Relaxed structures from a DFT study of one Ni atom on free-standing monolayer 1H-WSe2 with a vacancy of one W and all its six Se neighbours

They can include metastable forms and reference structures, such as a clean host or a free molecule. Learned potentials proposed many of the starting structures, and made any amorphous part.

A slab (NiSe48W26, net moment 2 μB), relaxed in r2SCAN+rVV10:
75
Lattice="14.8463 8.5715 0 -14.8463 8.5715 0 0 0 17" pbc="T T F"
Se -1.596 4.707 6.838
Se 1.592 4.707 6.838
Se -9.996 7.599 6.83
Se 9.992 7.599 6.83
Se -3.311 13.394 6.782
Se 3.307 13.394 6.781
Se 2.937 1.695 6.938
Se -8.208 4.738 6.851
Se -4.873 4.678 6.879
Se 4.87 4.678 6.879
Se 8.204 4.738 6.851
Se -6.615 7.597 6.858
Se -3.285 7.618 6.863
Se 3.281 7.618 6.863
Se 6.611 7.597 6.858
Se -0.002 7.653 6.868
Se 11.906 10.266 6.938
Se -8.361 10.447 6.868
Se 8.357 10.447 6.868
Se -4.973 10.478 6.852
Se 4.969 10.478 6.852
Se -1.617 10.568 6.869
Se 1.613 10.568 6.869
Se -0.002 13.681 6.916
W -1.348 2.926 8.538
W 1.344 2.926 8.538
W -6.557 5.679 8.516
W -3.25 5.689 8.524
W -0.002 5.714 8.528
W 3.246 5.689 8.524
W 6.553 5.679 8.516
W -11.691 8.241 8.529
W 11.687 8.241 8.529
W -8.309 8.54 8.512
W 8.305 8.54 8.512
W -4.958 8.565 8.514
W -1.65 8.624 8.521
W 1.646 8.624 8.521
W 4.954 8.565 8.514
W -10.059 11.327 8.524
W 10.055 11.327 8.524
W -6.655 11.401 8.51
W 6.651 11.401 8.51
W -3.308 11.482 8.498
W 3.304 11.482 8.498
W -0.002 11.623 8.503
W -4.956 14.276 8.505
W 4.952 14.276 8.505
W -1.878 14.494 8.496
W 1.874 14.494 8.496
Ni -0.002 16.068 9.067
Se -2.941 1.701 10.116
Se 2.937 1.701 10.116
Se -4.883 4.682 10.165
Se -1.602 4.722 10.219
Se 1.598 4.722 10.219
Se 4.879 4.682 10.165
Se -9.987 7.589 10.195
Se -6.615 7.599 10.17
Se -3.291 7.627 10.176
Se 3.287 7.627 10.176
Se 6.611 7.599 10.17
Se 9.983 7.589 10.196
Se -0.002 7.663 10.181
Se -8.351 10.446 10.164
Se 8.347 10.446 10.164
Se -4.965 10.486 10.162
Se 4.961 10.486 10.162
Se -1.626 10.591 10.153
Se 1.621 10.591 10.153
Se -6.634 13.309 10.169
Se 6.63 13.309 10.169
Se -3.296 13.387 10.192
Se 3.292 13.387 10.192
Se -0.002 13.847 10.166

A slab (NiSe48W26), relaxed in r2SCAN+rVV10:
75
Lattice="14.8463 8.5715 0 -14.8463 8.5715 0 0 0 17" pbc="T T F"
Se -1.596 4.649 6.836
Se 1.601 4.636 6.841
Se 4.894 4.713 6.849
Se -8.258 4.767 6.848
Se 8.219 4.752 6.842
Se -10.011 7.64 6.824
Se -6.618 7.601 6.845
Se -3.284 7.599 6.846
Se -0.001 7.618 6.846
Se 3.269 7.617 6.844
Se 6.589 7.62 6.843
Se 9.959 7.608 6.822
Se -8.318 10.46 6.845
Se -4.96 10.477 6.844
Se 4.93 10.513 6.846
Se -3.291 13.392 6.811
Se 3.212 13.468 6.844
Se 3.065 1.778 6.853
Se -4.897 4.687 6.852
Se 11.869 10.255 6.894
Se 8.322 10.469 6.858
Se -1.625 10.554 6.857
Se 1.604 10.573 6.858
Se -0.037 13.73 6.882
W -1.34 2.806 8.5
W 1.391 2.756 8.5
W 4.843 2.795 8.5
W -6.576 5.684 8.5
W -3.262 5.66 8.5
W 0.007 5.668 8.5
W 3.253 5.68 8.5
W 6.56 5.7 8.5
W 9.899 5.716 8.5
W -9.939 5.76 8.5
W 11.659 8.278 8.501
W -11.723 8.425 8.5
Ni -14.176 8.514 8.5
W -8.303 8.558 8.5
W -4.953 8.558 8.5
W -1.644 8.598 8.5
W 1.632 8.612 8.5
W 4.929 8.585 8.5
W 8.276 8.556 8.5
W 10.041 11.34 8.5
W -6.637 11.412 8.5
W 6.617 11.426 8.5
W -3.303 11.467 8.5
W 3.265 11.51 8.5
W -0.016 11.621 8.5
W -1.863 14.511 8.5
W 1.709 14.626 8.5
Se 3.064 1.777 10.147
Se -4.897 4.687 10.148
Se 11.869 10.255 10.107
Se 8.322 10.469 10.143
Se -1.625 10.554 10.143
Se 1.605 10.573 10.142
Se -0.037 13.73 10.118
Se -1.596 4.649 10.164
Se 1.602 4.636 10.159
Se 4.894 4.713 10.152
Se -8.258 4.767 10.152
Se 8.219 4.752 10.158
Se -10.011 7.64 10.176
Se -6.618 7.6 10.155
Se -3.284 7.599 10.154
Se -0.001 7.618 10.154
Se 3.269 7.617 10.156
Se 6.589 7.62 10.157
Se 9.959 7.608 10.178
Se -8.319 10.46 10.155
Se -4.96 10.476 10.157
Se 4.929 10.513 10.154
Se -3.29 13.392 10.189
Se 3.211 13.468 10.155

A slab (NiSe48W26), relaxed in r2SCAN+rVV10:
75
Lattice="14.8463 8.5715 0 -14.8463 8.5715 0 0 0 17" pbc="T T F"
Se -1.613 4.72 6.812
Se 1.6 4.71 6.822
Se 8.249 4.763 6.848
Se -10.031 7.625 6.836
Se -6.633 7.611 6.846
Se -3.302 7.624 6.843
Se -0.003 7.644 6.842
Se 3.296 7.622 6.843
Se 6.631 7.613 6.846
Se 10.049 7.623 6.844
Se -4.964 10.498 6.845
Se -1.638 10.541 6.845
Se 1.626 10.543 6.849
Se 4.953 10.499 6.844
Se 6.589 13.331 6.846
Se -3.234 13.416 6.824
Se 3.206 13.433 6.841
Se -2.947 1.734 6.882
Se 2.937 1.732 6.894
Se -4.902 4.697 6.857
Se 4.896 4.697 6.857
Se -8.348 10.464 6.852
Se 8.345 10.462 6.857
Se -0.001 13.596 6.853
W -4.785 2.77 8.5
W 4.792 2.773 8.5
W -1.357 2.924 8.5
W 1.33 2.903 8.5
W -6.587 5.691 8.5
W -3.273 5.694 8.5
W -0.008 5.708 8.5
W 3.263 5.693 8.5
W 6.578 5.695 8.5
W -11.756 8.324 8.5
W 11.802 8.345 8.5
W -8.323 8.561 8.5
W -4.967 8.577 8.5
W -1.654 8.608 8.5
W 1.647 8.607 8.5
W 4.962 8.577 8.5
W 8.327 8.555 8.5
W -6.645 11.419 8.5
W 6.633 11.419 8.5
W -3.293 11.479 8.5
W -0.009 11.547 8.5
W 3.284 11.48 8.5
W -4.898 14.294 8.5
W 4.896 14.299 8.5
W -1.699 14.506 8.5
W 1.683 14.554 8.5
Ni -0.393 16.583 8.499
Se -2.947 1.734 10.118
Se 2.938 1.733 10.106
Se -4.903 4.697 10.143
Se 4.896 4.697 10.143
Se -8.348 10.464 10.148
Se 8.345 10.462 10.143
Se -0.001 13.596 10.147
Se -1.613 4.72 10.188
Se 1.6 4.71 10.178
Se 8.249 4.763 10.152
Se -10.031 7.625 10.164
Se -6.633 7.611 10.154
Se -3.302 7.624 10.157
Se -0.003 7.644 10.158
Se 3.296 7.622 10.157
Se 6.631 7.613 10.154
Se 10.05 7.623 10.156
Se -4.964 10.498 10.155
Se -1.638 10.541 10.155
Se 1.626 10.543 10.151
Se 4.953 10.499 10.156
Se 6.589 13.33 10.154
Se -3.234 13.416 10.176
Se 3.206 13.433 10.159

A slab (NiSe48W26), relaxed in r2SCAN+rVV10:
75
Lattice="14.8463 8.5715 0 -14.8463 8.5715 0 0 0 17" pbc="T T F"
Se -2.87 1.656 6.837
Se -8.187 4.727 6.821
Se -4.853 4.679 6.847
Se -1.598 4.733 6.807
Se 1.579 4.706 6.811
Se 4.858 4.672 6.849
Se 8.205 4.74 6.841
Se -9.957 7.569 6.783
Se -6.6 7.604 6.829
Se -3.28 7.632 6.838
Se 3.272 7.62 6.835
Se 6.597 7.595 6.838
Se 9.949 7.589 6.806
Se -0.003 7.666 6.842
Se -8.37 10.448 6.842
Se 8.368 10.434 6.847
Se -4.964 10.499 6.835
Se 4.961 10.485 6.829
Se -1.616 10.6 6.849
Se 1.613 10.596 6.842
Se -3.289 13.42 6.808
Se 3.315 13.409 6.782
Se -11.958 10.225 6.893
Se 0.011 13.817 6.893
Ni -0.963 0.565 7.958
W -4.771 2.755 8.5
W -1.364 2.947 8.505
W 1.32 2.911 8.493
W -9.864 5.695 8.481
W -6.54 5.679 8.482
W -3.242 5.698 8.501
W -0.006 5.72 8.502
W 3.236 5.682 8.495
W 6.539 5.677 8.494
W 9.888 5.716 8.502
W -11.627 8.191 8.484
W 11.613 8.275 8.503
W -8.3 8.538 8.483
W 8.291 8.53 8.501
W -4.949 8.578 8.488
W -1.648 8.641 8.494
W 1.642 8.64 8.49
W 4.943 8.568 8.488
W -10.087 11.314 8.489
W -6.662 11.401 8.49
W 6.658 11.396 8.482
W -3.304 11.5 8.495
W 3.302 11.49 8.483
W 0.006 11.65 8.489
W -1.866 14.54 8.491
W 1.94 14.541 8.484
Se -2.994 1.727 10.088
Se -8.19 4.729 10.141
Se -4.875 4.684 10.132
Se 4.86 4.669 10.133
Se -6.605 7.601 10.139
Se 3.273 7.626 10.145
Se -11.939 10.236 10.083
Se -8.371 10.443 10.13
Se -4.968 10.495 10.145
Se 4.962 10.49 10.138
Se 8.352 10.451 10.132
Se -1.613 10.6 10.132
Se 1.617 10.599 10.13
Se 0.011 13.793 10.081
Se -1.597 4.742 10.219
Se 1.591 4.704 10.185
Se 8.199 4.733 10.152
Se -9.956 7.566 10.185
Se -3.285 7.641 10.15
Se 6.587 7.595 10.15
Se 9.943 7.583 10.217
Se 0 7.675 10.152
Se -3.281 13.412 10.186
Se 3.317 13.41 10.186
